Relaxed structures from a DFT study of a neutral Ge atom on Ga's site in clean GaAs(001)-c(4×4)β

They can include metastable forms and reference structures, such as a clean host or a free molecule. Learned potentials proposed many of the starting structures, and made any amorphous part.

A slab (As62Ga47GeH12), relaxed in r2SCAN+rVV10 with the first 28 atoms held:
122
Lattice="11.2954 0 0 0 11.2954 0 0 0 32.5" pbc="T T F"
H 3.413 0.589 6
H 9.061 0.589 6
H 5.058 2.235 6
H 10.706 2.235 6
H 0.589 3.413 6
H 6.237 3.413 6
H 3.413 6.237 6
H 9.061 6.237 6
H 5.058 7.882 6
H 10.706 7.882 6
H 0.589 9.061 6
H 6.237 9.061 6
As 4.236 1.412 6.994
As 9.883 1.412 6.994
As 1.412 4.236 6.994
As 7.06 4.236 6.994
As 4.236 7.06 6.994
As 9.883 7.06 6.994
As 1.412 9.883 6.994
As 7.06 9.883 6.994
Ga 0 0 8.406
Ga 5.648 0 8.406
Ga 2.824 2.824 8.406
Ga 8.472 2.824 8.406
Ga 0 5.648 8.406
Ga 5.648 5.648 8.406
Ga 2.824 8.472 8.406
Ga 8.472 8.472 8.406
As 1.421 1.374 9.816
As 7.071 1.373 9.818
As 4.196 4.247 9.819
As 9.847 4.245 9.816
As 1.423 7.021 9.82
As 7.07 7.023 9.815
As 4.197 9.893 9.816
As 9.844 9.895 9.821
Ga 5.61 2.785 11.196
Ga 11.258 2.785 11.2
Ga 5.61 8.434 11.198
Ga 11.257 8.433 11.203
Ga 2.75 5.573 11.268
Ga 8.402 5.578 11.254
Ga 2.743 11.216 11.256
Ga 8.396 11.223 11.268
As 4.185 1.361 12.612
As 9.837 1.37 12.627
As 4.194 7.014 12.625
As 9.835 7.011 12.62
As 1.347 4.167 12.671
As 6.999 4.174 12.654
As 1.348 9.819 12.666
As 6.989 9.818 12.669
Ga 2.766 2.732 14.052
Ga 8.444 2.796 14.052
Ga 5.617 5.617 14.05
Ga 11.226 5.598 14.058
Ga 2.785 8.415 14.058
Ga 8.423 8.406 14.055
Ga 5.552 11.232 14.052
Ga 11.235 11.252 14.058
As 7.017 1.347 15.439
As 4.174 4.195 15.447
As 1.365 6.999 15.44
As 9.82 9.833 15.448
As 1.353 1.354 15.484
As 9.834 4.187 15.496
As 7.01 7.011 15.486
As 4.178 9.825 15.496
Ge 5.595 2.764 16.854
Ga 11.248 2.768 16.921
Ga 2.75 5.604 16.891
Ga 8.417 5.603 16.905
Ga 5.6 8.415 16.923
Ga 11.248 8.417 16.854
Ga 2.753 11.233 16.904
Ga 8.424 11.23 16.89
As 9.826 1.324 18.294
As 4.192 1.388 18.302
As 1.379 4.195 18.301
As 6.983 4.152 18.307
As 4.148 6.999 18.298
As 9.857 7.021 18.291
As 1.325 9.817 18.295
As 7.024 9.848 18.304
Ga 8.417 2.707 19.731
Ga 5.495 5.538 19.723
Ga 11.266 5.608 19.723
Ga 2.732 8.415 19.724
Ga 8.488 8.473 19.715
Ga 5.629 11.265 19.732
Ga 2.784 2.823 19.765
Ga 11.221 11.213 19.754
As 7.009 6.991 20.936
As 9.888 4.116 21.044
As 4.107 9.911 21.046
As 1.369 1.352 21.058
As 7.006 1.356 21.2
As 1.354 7.008 21.184
As 4.167 4.172 21.273
As 9.843 9.837 21.255
Ga 8.427 5.572 22.284
Ga 5.579 8.432 22.258
Ga 11.287 2.724 22.551
Ga 2.726 11.291 22.574
Ga 8.506 0.085 22.695
Ga 5.512 2.62 22.706
Ga 2.612 5.522 22.696
Ga 0.094 8.498 22.693
As 7.12 4.271 23.838
As 9.734 6.888 23.829
As 4.274 7.128 23.818
As 6.891 9.727 23.82
As 10.045 1.336 24.134
As 1.37 3.976 24.133
As 1.338 10.035 24.142
As 3.977 1.376 24.153
As 8.922 3.268 25.249
As 10.731 5.089 25.249
As 6.101 6.111 25.22
As 7.898 7.9 25.221
As 3.277 8.915 25.246
As 5.098 10.726 25.245

A slab (As62Ga47GeH12, net moment 0.8 μB), relaxed in r2SCAN+rVV10 with the first 28 atoms held:
122
Lattice="11.2954 0 0 0 11.2954 0 0 0 32.5" pbc="T T F"
H 3.413 0.589 6
H 9.061 0.589 6
H 5.058 2.235 6
H 10.706 2.235 6
H 0.589 3.413 6
H 6.237 3.413 6
H 3.413 6.237 6
H 9.061 6.237 6
H 5.058 7.882 6
H 10.706 7.882 6
H 0.589 9.061 6
H 6.237 9.061 6
As 4.236 1.412 6.994
As 9.883 1.412 6.994
As 1.412 4.236 6.994
As 7.06 4.236 6.994
As 4.236 7.06 6.994
As 9.883 7.06 6.994
As 1.412 9.883 6.994
As 7.06 9.883 6.994
Ga 0 0 8.406
Ga 5.648 0 8.406
Ga 2.824 2.824 8.406
Ga 8.472 2.824 8.406
Ga 0 5.648 8.406
Ga 5.648 5.648 8.406
Ga 2.824 8.472 8.406
Ga 8.472 8.472 8.406
As 1.422 1.375 9.813
As 7.073 1.373 9.821
As 4.195 4.249 9.822
As 9.845 4.247 9.815
As 1.423 7.019 9.822
As 7.07 7.022 9.814
As 4.196 9.896 9.813
As 9.842 9.896 9.822
Ga 5.616 2.792 11.199
Ga 11.258 2.785 11.193
Ga 5.608 8.435 11.189
Ga 11.252 8.428 11.199
Ga 2.748 5.573 11.277
Ga 8.396 5.574 11.258
Ga 2.748 11.222 11.254
Ga 8.397 11.222 11.277
As 4.188 1.365 12.611
As 9.847 1.375 12.627
As 4.196 7.026 12.622
As 9.83 7.009 12.622
As 1.336 4.16 12.672
As 6.998 4.178 12.666
As 1.347 9.821 12.656
As 6.981 9.811 12.667
Ga 5.586 11.266 14.05
Ga 2.798 2.766 14.051
Ga 8.438 2.779 14.06
Ga 5.595 5.616 14.055
Ga 11.218 5.592 14.06
Ga 2.765 8.411 14.05
Ga 8.414 8.402 14.056
Ga 11.23 11.234 14.052
As 7.015 1.36 15.443
As 4.18 4.2 15.449
As 1.358 6.999 15.443
As 9.813 9.834 15.449
As 1.355 1.364 15.478
As 9.826 4.187 15.501
As 7.004 7.009 15.488
As 4.183 9.831 15.488
Ga 5.604 2.783 16.833
Ga 11.235 8.414 16.834
Ga 11.237 2.78 16.944
Ga 2.758 5.594 16.866
Ga 8.405 5.6 16.935
Ga 5.608 8.409 16.946
Ge 2.76 11.246 16.931
Ga 8.411 11.248 16.866
As 9.808 1.333 18.298
As 4.201 1.414 18.304
As 1.383 4.204 18.305
As 6.973 4.152 18.304
As 4.147 6.986 18.297
As 9.859 7.038 18.297
As 1.303 9.811 18.311
As 7.026 9.865 18.305
Ga 8.401 2.748 19.719
Ga 5.519 5.528 19.715
Ga 11.261 5.614 19.719
Ga 2.757 8.406 19.727
Ga 8.487 8.49 19.715
Ga 5.602 11.258 19.728
Ga 2.761 2.804 19.772
Ga 11.205 11.253 19.771
As 7 7.012 20.932
As 1.351 1.365 21.104
As 9.889 4.123 21.051
As 4.105 9.906 21.065
As 6.994 1.367 21.176
As 1.35 7.017 21.176
As 4.158 4.169 21.265
As 9.843 9.853 21.265
Ga 8.42 5.59 22.264
Ga 5.582 8.432 22.271
Ga 11.263 2.749 22.582
Ga 2.725 11.285 22.594
Ga 8.494 0.115 22.687
Ga 5.498 2.611 22.69
Ga 2.6 5.517 22.687
Ga 0.106 8.514 22.69
As 7.098 4.291 23.813
As 9.721 6.913 23.812
As 4.277 7.113 23.818
As 6.899 9.735 23.82
As 4 1.356 24.169
As 9.99 1.383 24.16
As 1.334 4.021 24.161
As 1.361 10.011 24.171
As 6.102 6.112 25.228
As 7.901 7.908 25.228
As 8.876 3.317 25.266
As 10.695 5.136 25.265
As 3.3 8.896 25.27
As 5.115 10.713 25.27

A slab (As62Ga47GeH12, net moment 1 μB), relaxed in r2SCAN+rVV10 with the first 28 atoms held:
122
Lattice="11.2954 0 0 0 11.2954 0 0 0 32.5" pbc="T T F"
H 3.413 0.589 6
H 9.061 0.589 6
H 5.058 2.235 6
H 10.706 2.235 6
H 0.589 3.413 6
H 6.237 3.413 6
H 3.413 6.237 6
H 9.061 6.237 6
H 5.058 7.882 6
H 10.706 7.882 6
H 0.589 9.061 6
H 6.237 9.061 6
As 4.236 1.412 6.994
As 9.883 1.412 6.994
As 1.412 4.236 6.994
As 7.06 4.236 6.994
As 4.236 7.06 6.994
As 9.883 7.06 6.994
As 1.412 9.883 6.994
As 7.06 9.883 6.994
Ga 0 0 8.406
Ga 5.648 0 8.406
Ga 2.824 2.824 8.406
Ga 8.472 2.824 8.406
Ga 0 5.648 8.406
Ga 5.648 5.648 8.406
Ga 2.824 8.472 8.406
Ga 8.472 8.472 8.406
As 1.421 1.375 9.814
As 7.073 1.373 9.821
As 4.195 4.249 9.822
As 9.845 4.247 9.816
As 1.423 7.019 9.822
As 7.07 7.022 9.814
As 4.196 9.896 9.813
As 9.842 9.896 9.822
Ga 5.616 2.792 11.199
Ga 11.257 2.786 11.194
Ga 5.608 8.435 11.189
Ga 11.252 8.428 11.199
Ga 2.747 5.572 11.277
Ga 8.396 5.575 11.258
Ga 2.748 11.222 11.254
Ga 8.397 11.222 11.277
As 4.187 1.366 12.612
As 9.846 1.376 12.628
As 4.195 7.026 12.621
As 9.83 7.01 12.622
As 1.336 4.161 12.673
As 6.997 4.178 12.666
As 1.347 9.82 12.657
As 6.981 9.812 12.666
Ga 5.586 11.266 14.05
Ga 2.796 2.766 14.052
Ga 8.437 2.779 14.061
Ga 5.593 5.617 14.055
Ga 11.217 5.593 14.061
Ga 2.765 8.41 14.05
Ga 8.413 8.403 14.056
Ga 11.23 11.235 14.052
As 7.012 1.362 15.446
As 4.178 4.201 15.45
As 1.355 7.001 15.446
As 9.812 9.835 15.45
As 1.354 1.364 15.477
As 9.824 4.188 15.503
As 7.003 7.009 15.487
As 4.182 9.832 15.486
Ga 5.602 2.786 16.837
Ga 11.231 8.415 16.837
Ga 11.237 2.78 16.943
Ga 2.755 5.595 16.866
Ga 8.403 5.602 16.936
Ga 5.607 8.409 16.944
Ge 2.76 11.246 16.934
Ga 8.41 11.25 16.866
As 9.807 1.336 18.3
As 4.198 1.421 18.308
As 1.38 4.204 18.308
As 6.969 4.157 18.305
As 4.144 6.988 18.298
As 9.854 7.042 18.298
As 1.294 9.813 18.315
As 7.023 9.867 18.305
Ga 8.397 2.751 19.716
Ga 5.513 5.53 19.717
Ga 11.257 5.616 19.716
Ga 2.752 8.409 19.725
Ga 8.484 8.495 19.717
Ga 5.599 11.262 19.725
Ga 2.757 2.805 19.777
Ga 11.203 11.257 19.777
As 6.994 7.017 20.93
As 1.347 1.369 21.118
As 9.884 4.127 21.05
As 4.103 9.908 21.064
As 6.991 1.369 21.173
As 1.346 7.019 21.173
As 4.15 4.172 21.271
As 9.839 9.86 21.271
Ga 8.414 5.596 22.261
Ga 5.578 8.435 22.272
Ga 11.253 2.759 22.589
Ga 2.727 11.282 22.597
Ga 8.49 0.124 22.689
Ga 5.493 2.608 22.686
Ga 2.59 5.52 22.688
Ga 0.109 8.519 22.686
As 7.087 4.297 23.807
As 9.713 6.924 23.807
As 4.275 7.111 23.818
As 6.9 9.736 23.821
As 4.009 1.345 24.175
As 9.97 1.404 24.17
As 1.312 4.04 24.171
As 1.37 10.001 24.177
As 6.099 6.113 25.231
As 7.898 7.911 25.233
As 8.857 3.333 25.274
As 10.677 5.153 25.274
As 3.304 8.892 25.281
As 5.118 10.708 25.281

A slab (As62Ga47GeH12, net moment 1 μB), relaxed in r2SCAN+rVV10 with the first 28 atoms held:
122
Lattice="11.2954 0 0 0 11.2954 0 0 0 32.5" pbc="T T F"
H 3.413 0.589 6
H 9.061 0.589 6
H 5.058 2.235 6
H 10.706 2.235 6
H 0.589 3.413 6
H 6.237 3.413 6
H 3.413 6.237 6
H 9.061 6.237 6
H 5.058 7.882 6
H 10.706 7.882 6
H 0.589 9.061 6
H 6.237 9.061 6
As 4.236 1.412 6.994
As 9.883 1.412 6.994
As 1.412 4.236 6.994
As 7.06 4.236 6.994
As 4.236 7.06 6.994
As 9.883 7.06 6.994
As 1.412 9.883 6.994
As 7.06 9.883 6.994
Ga 0 0 8.406
Ga 5.648 0 8.406
Ga 2.824 2.824 8.406
Ga 8.472 2.824 8.406
Ga 0 5.648 8.406
Ga 5.648 5.648 8.406
Ga 2.824 8.472 8.406
Ga 8.472 8.472 8.406
As 1.423 1.373 9.817
As 7.072 1.375 9.823
As 4.197 4.246 9.818
As 9.843 4.245 9.818
As 1.427 7.021 9.822
As 7.071 7.021 9.81
As 4.197 9.891 9.818
As 9.846 9.894 9.823
Ga 5.589 2.773 11.2
Ga 11.254 2.782 11.198
Ga 5.631 8.443 11.189
Ga 11.264 8.436 11.207
Ga 2.736 5.552 11.266
Ga 8.408 5.593 11.257
Ga 2.748 11.217 11.262
Ga 8.4 11.225 11.273
As 4.188 1.352 12.627
As 9.84 1.374 12.627
As 4.185 7.026 12.608
As 9.844 7.011 12.625
As 1.333 4.162 12.672
As 7.007 4.163 12.655
As 1.355 9.817 12.671
As 6.992 9.817 12.669
Ga 2.763 2.741 14.049
Ga 8.438 8.417 14.049
Ga 8.445 2.766 14.093
Ge 5.594 5.609 14.072
Ga 11.225 5.595 14.072
Ga 2.785 8.425 14.09
Ga 5.581 11.238 14.072
Ga 11.242 11.256 14.071
As 7.014 1.347 15.454
As 1.366 1.354 15.494
As 4.167 4.166 15.465
As 9.835 4.187 15.51
As 1.36 7.003 15.454
As 7.034 7.021 15.506
As 4.184 9.836 15.509
As 9.829 9.831 15.458
Ga 5.618 2.756 16.876
Ga 11.256 2.765 16.93
Ga 2.757 5.607 16.883
Ga 5.592 8.423 16.944
Ga 11.252 8.426 16.868
Ga 2.764 11.245 16.938
Ga 8.425 11.242 16.876
Ga 8.423 5.581 16.954
As 9.83 1.326 18.303
As 4.193 1.393 18.301
As 6.987 4.149 18.316
As 1.397 4.185 18.308
As 4.158 6.984 18.309
As 9.867 7.031 18.3
As 1.329 9.821 18.31
As 7.034 9.858 18.306
Ga 8.421 2.735 19.723
Ga 5.524 5.521 19.727
Ga 11.277 5.603 19.719
Ga 2.743 8.412 19.723
Ga 8.497 8.488 19.72
Ga 5.606 11.273 19.719
Ga 2.792 2.783 19.772
Ga 11.232 11.229 19.77
As 7.013 7.005 20.932
As 1.364 1.357 21.114
As 9.905 4.114 21.054
As 4.118 9.901 21.054
As 7.012 1.356 21.181
As 1.364 7.004 21.181
As 4.164 4.159 21.277
As 9.857 9.852 21.274
Ga 8.432 5.583 22.261
Ga 5.591 8.43 22.258
Ga 11.277 2.742 22.593
Ga 2.747 11.27 22.594
Ga 8.512 0.118 22.689
Ga 5.512 2.597 22.691
Ga 2.603 5.505 22.692
Ga 0.124 8.506 22.688
As 7.101 4.291 23.81
As 9.729 6.915 23.805
As 4.298 7.097 23.804
As 6.921 9.723 23.806
As 4.033 1.328 24.179
As 9.99 1.39 24.177
As 1.334 4.026 24.179
As 1.396 9.981 24.177
As 6.114 6.113 25.23
As 7.913 7.908 25.227
As 8.876 3.326 25.274
As 10.696 5.146 25.275
As 3.331 8.864 25.274
As 5.149 10.687 25.274

A slab (As62Ga47GeH12, net moment 0.9 μB), relaxed in r2SCAN+rVV10 with the first 28 atoms held:
122
Lattice="11.2954 0 0 0 11.2954 0 0 0 32.5" pbc="T T F"
H 3.413 0.589 6
H 9.061 0.589 6
H 5.058 2.235 6
H 10.706 2.235 6
H 0.589 3.413 6
H 6.237 3.413 6
H 3.413 6.237 6
H 9.061 6.237 6
H 5.058 7.882 6
H 10.706 7.882 6
H 0.589 9.061 6
H 6.237 9.061 6
As 4.236 1.412 6.994
As 9.883 1.412 6.994
As 1.412 4.236 6.994
As 7.06 4.236 6.994
As 4.236 7.06 6.994
As 9.883 7.06 6.994
As 1.412 9.883 6.994
As 7.06 9.883 6.994
Ga 0 0 8.406
Ga 5.648 0 8.406
Ga 2.824 2.824 8.406
Ga 8.472 2.824 8.406
Ga 0 5.648 8.406
Ga 5.648 5.648 8.406
Ga 2.824 8.472 8.406
Ga 8.472 8.472 8.406
As 1.423 1.373 9.817
As 7.073 1.374 9.822
As 4.197 4.246 9.82
As 9.843 4.245 9.818
As 1.425 7.021 9.821
As 7.072 7.02 9.812
As 4.197 9.892 9.817
As 9.846 9.894 9.823
Ga 5.592 2.772 11.199
Ga 11.255 2.782 11.198
Ga 5.629 8.444 11.188
Ga 11.264 8.436 11.207
Ga 2.736 5.554 11.265
Ga 8.407 5.591 11.258
Ga 2.748 11.217 11.263
Ga 8.401 11.225 11.274
As 4.189 1.352 12.627
As 9.841 1.374 12.628
As 4.182 7.03 12.606
As 9.844 7.011 12.626
As 1.334 4.162 12.672
As 7.009 4.159 12.655
As 1.355 9.818 12.672
As 6.992 9.816 12.67
Ga 2.764 2.742 14.05
Ga 8.447 2.766 14.091
Ge 5.595 5.61 14.071
Ga 11.226 5.595 14.073
Ga 2.786 8.426 14.088
Ga 8.439 8.417 14.051
Ga 5.583 11.238 14.072
Ga 11.243 11.257 14.069
As 7.016 1.348 15.456
As 1.367 1.354 15.493
As 4.167 4.164 15.469
As 9.835 4.188 15.512
As 1.362 7.003 15.456
As 7.038 7.022 15.511
As 4.186 9.835 15.511
As 9.832 9.832 15.459
Ga 5.618 2.755 16.877
Ga 11.259 2.765 16.929
Ga 2.759 5.605 16.883
Ga 5.596 8.423 16.945
Ga 11.256 8.428 16.868
Ga 2.766 11.246 16.937
Ga 8.429 11.243 16.877
Ga 8.425 5.583 16.956
As 9.835 1.327 18.305
As 4.193 1.392 18.305
As 6.988 4.149 18.316
As 1.399 4.184 18.311
As 4.16 6.983 18.309
As 9.871 7.033 18.302
As 1.332 9.824 18.312
As 7.037 9.86 18.308
Ga 8.423 2.737 19.721
Ga 5.523 5.518 19.726
Ga 11.279 5.604 19.718
Ga 2.747 8.413 19.72
Ga 8.503 8.493 19.719
Ga 5.609 11.273 19.718
Ga 2.791 2.78 19.776
Ga 11.238 11.234 19.774
As 7.015 7.006 20.925
As 1.367 1.358 21.131
As 9.906 4.116 21.056
As 4.123 9.898 21.057
As 7.014 1.358 21.179
As 1.368 7.005 21.179
As 4.163 4.156 21.282
As 9.863 9.856 21.278
Ga 8.432 5.587 22.258
Ga 5.597 8.425 22.256
Ga 11.273 2.75 22.6
Ga 2.757 11.264 22.602
Ga 8.519 0.127 22.687
Ga 5.513 2.591 22.689
Ga 2.598 5.504 22.691
Ga 0.136 8.511 22.685
As 7.096 4.297 23.805
As 9.727 6.925 23.799
As 4.307 7.087 23.803
As 6.934 9.718 23.8
As 4.054 1.31 24.188
As 9.976 1.409 24.186
As 1.318 4.045 24.189
As 1.416 9.966 24.188
As 6.12 6.112 25.239
As 7.919 7.911 25.232
As 8.859 3.341 25.282
As 10.681 5.165 25.281
As 3.351 8.85 25.281
As 5.173 10.673 25.281

A slab (As62Ga47GeH12), relaxed in r2SCAN+rVV10 with the first 28 atoms held:
122
Lattice="11.2954 0 0 0 11.2954 0 0 0 32.5" pbc="T T F"
H 3.413 0.589 6
H 9.061 0.589 6
H 5.058 2.235 6
H 10.706 2.235 6
H 0.589 3.413 6
H 6.237 3.413 6
H 3.413 6.237 6
H 9.061 6.237 6
H 5.058 7.882 6
H 10.706 7.882 6
H 0.589 9.061 6
H 6.237 9.061 6
As 4.236 1.412 6.994
As 9.883 1.412 6.994
As 1.412 4.236 6.994
As 7.06 4.236 6.994
As 4.236 7.06 6.994
As 9.883 7.06 6.994
As 1.412 9.883 6.994
As 7.06 9.883 6.994
Ga 0 0 8.406
Ga 5.648 0 8.406
Ga 2.824 2.824 8.406
Ga 8.472 2.824 8.406
Ga 0 5.648 8.406
Ga 5.648 5.648 8.406
Ga 2.824 8.472 8.406
Ga 8.472 8.472 8.406
As 1.419 1.374 9.818
As 7.069 1.373 9.817
As 4.198 4.248 9.823
As 9.845 4.248 9.812
As 1.422 7.022 9.822
As 7.069 7.019 9.817
As 4.196 9.895 9.817
As 9.845 9.897 9.822
Ga 5.597 2.764 11.2
Ga 11.267 2.808 11.191
Ga 5.606 8.43 11.196
Ga 11.261 8.439 11.207
Ga 2.75 5.577 11.273
Ga 8.416 5.584 11.258
Ga 2.745 11.219 11.263
Ga 8.375 11.209 11.264
As 4.179 1.361 12.629
As 9.845 1.363 12.603
As 4.196 7.018 12.625
As 9.835 7.021 12.627
As 1.341 4.174 12.675
As 6.988 4.179 12.651
As 1.349 9.823 12.673
As 6.981 9.808 12.671
Ga 2.77 2.76 14.067
Ge 8.434 2.774 14.084
Ga 5.586 5.616 14.082
Ga 11.237 5.62 14.063
Ga 2.791 8.418 14.078
Ga 8.419 8.409 14.067
Ga 5.559 11.226 14.059
Ga 11.244 11.255 14.08
As 6.978 1.336 15.468
As 1.362 1.361 15.493
As 4.171 4.192 15.459
As 9.847 4.224 15.528
As 1.363 7.012 15.465
As 7.008 7.012 15.495
As 4.177 9.833 15.517
As 9.824 9.835 15.458
Ga 5.576 2.786 16.878
Ga 11.259 2.763 16.939
Ga 2.756 5.592 16.88
Ga 5.603 8.418 16.934
Ga 11.253 8.434 16.87
Ga 2.761 11.248 16.937
Ga 8.435 11.245 16.884
Ga 8.389 5.62 16.956
As 9.828 1.338 18.316
As 4.179 1.397 18.31
As 1.387 4.189 18.319
As 6.976 4.156 18.314
As 4.15 6.988 18.301
As 9.861 7.043 18.301
As 1.322 9.837 18.319
As 7.027 9.869 18.305
Ga 8.408 2.75 19.721
Ga 5.505 5.524 19.724
Ga 11.262 5.61 19.712
Ga 2.743 8.417 19.712
Ga 8.501 8.511 19.722
Ga 5.599 11.278 19.712
Ga 2.773 2.78 19.791
Ga 11.236 11.246 19.791
As 7.004 7.016 20.912
As 9.89 4.129 21.061
As 4.116 9.903 21.056
As 1.354 1.366 21.17
As 7.002 1.365 21.174
As 1.355 7.014 21.169
As 4.147 4.158 21.291
As 9.858 9.875 21.292
Ga 5.593 8.429 22.25
Ga 8.413 5.603 22.253
Ga 11.248 2.773 22.623
Ga 2.76 11.257 22.619
Ga 8.512 0.153 22.692
Ga 5.497 2.586 22.688
Ga 2.574 5.51 22.684
Ga 0.139 8.523 22.683
As 7.068 4.315 23.798
As 9.705 6.953 23.791
As 4.303 7.081 23.791
As 6.938 9.718 23.794
As 4.079 1.281 24.208
As 9.926 1.46 24.215
As 1.272 4.096 24.209
As 1.441 9.937 24.208
As 6.1 6.117 25.24
As 7.906 7.92 25.238
As 8.821 3.392 25.31
As 10.639 5.209 25.302
As 3.372 8.827 25.302
As 5.19 10.647 25.302

A slab (As62Ga47GeH12, net moment 1 μB), relaxed in r2SCAN+rVV10 with the first 28 atoms held:
122
Lattice="11.2954 0 0 0 11.2954 0 0 0 32.5" pbc="T T F"
H 3.413 0.589 6
H 9.061 0.589 6
H 5.058 2.235 6
H 10.706 2.235 6
H 0.589 3.413 6
H 6.237 3.413 6
H 3.413 6.237 6
H 9.061 6.237 6
H 5.058 7.882 6
H 10.706 7.882 6
H 0.589 9.061 6
H 6.237 9.061 6
As 4.236 1.412 6.994
As 9.883 1.412 6.994
As 1.412 4.236 6.994
As 7.06 4.236 6.994
As 4.236 7.06 6.994
As 9.883 7.06 6.994
As 1.412 9.883 6.994
As 7.06 9.883 6.994
Ga 0 0 8.406
Ga 5.648 0 8.406
Ga 2.824 2.824 8.406
Ga 8.472 2.824 8.406
Ga 0 5.648 8.406
Ga 5.648 5.648 8.406
Ga 2.824 8.472 8.406
Ga 8.472 8.472 8.406
As 1.423 1.374 9.814
As 7.068 1.372 9.821
As 4.196 4.247 9.819
As 9.847 4.248 9.818
As 1.421 7.019 9.823
As 7.07 7.021 9.815
As 4.197 9.899 9.817
As 9.844 9.895 9.823
Ga 5.621 2.803 11.199
Ga 11.246 2.767 11.191
Ga 5.612 8.438 11.193
Ga 11.254 8.43 11.207
Ga 2.766 5.585 11.269
Ga 8.399 5.576 11.261
Ga 2.73 11.21 11.258
Ga 8.392 11.22 11.272
As 4.2 1.35 12.612
As 9.832 1.373 12.627
As 4.195 7.029 12.624
As 9.833 7.008 12.624
As 1.326 4.18 12.659
As 7.002 4.177 12.669
As 1.346 9.814 12.673
As 6.984 9.814 12.667
Ga 5.601 5.623 14.048
Ge 2.769 2.755 14.073
Ga 8.431 2.775 14.072
Ga 11.21 5.606 14.091
Ga 2.788 8.419 14.072
Ga 8.418 8.404 14.066
Ga 5.585 11.229 14.088
Ga 11.222 11.245 14.051
As 1.335 1.338 15.507
As 7.012 1.355 15.454
As 4.192 4.207 15.469
As 9.814 4.19 15.51
As 1.357 7.011 15.456
As 7.005 7.004 15.495
As 4.178 9.828 15.51
As 9.82 9.833 15.458
Ga 5.597 2.748 16.874
Ga 11.232 2.788 16.941
Ga 2.736 5.598 16.885
Ga 8.398 5.604 16.942
Ga 5.603 8.411 16.934
Ga 11.243 8.428 16.867
Ga 2.776 11.235 16.947
Ga 8.416 11.243 16.876
As 9.821 1.328 18.304
As 4.184 1.393 18.313
As 1.383 4.188 18.321
As 6.972 4.152 18.304
As 4.148 6.983 18.299
As 9.857 7.032 18.3
As 1.318 9.826 18.309
As 7.023 9.861 18.308
Ga 8.404 2.741 19.717
Ga 5.51 5.519 19.718
Ga 11.259 5.609 19.723
Ga 2.737 8.41 19.716
Ga 8.489 8.493 19.717
Ga 5.598 11.269 19.722
Ga 2.777 2.781 19.781
Ga 11.225 11.234 19.773
As 7 7.005 20.923
As 1.352 1.358 21.128
As 9.888 4.117 21.056
As 4.108 9.898 21.056
As 7.001 1.36 21.18
As 1.353 7.009 21.179
As 4.153 4.161 21.281
As 9.848 9.856 21.275
Ga 8.416 5.588 22.258
Ga 5.582 8.425 22.255
Ga 11.259 2.748 22.597
Ga 2.739 11.265 22.6
Ga 8.503 0.124 22.686
Ga 5.498 2.594 22.69
Ga 2.586 5.505 22.689
Ga 0.118 8.511 22.686
As 7.084 4.294 23.806
As 9.712 6.923 23.802
As 4.287 7.093 23.803
As 6.915 9.72 23.801
As 4.033 1.316 24.183
As 9.967 1.401 24.182
As 1.308 4.041 24.183
As 1.393 9.974 24.184
As 6.099 6.109 25.233
As 7.899 7.908 25.231
As 8.849 3.336 25.279
As 10.67 5.16 25.277
As 3.329 8.855 25.278
As 5.152 10.678 25.277
